Relaxed crystal structures

LaFeB (P4/nmm), relaxed in r2SCAN:
{"group": "P4/nmm", "origin": 2, "cell": {"a": 3.458, "c": 9.305}, "sites": [["La", "2c", 0.25, 0.25, 0.2894], ["Fe", "2a", 0.75, 0.25, 0], ["B", "2c", 0.25, 0.25, 0.8728]]}
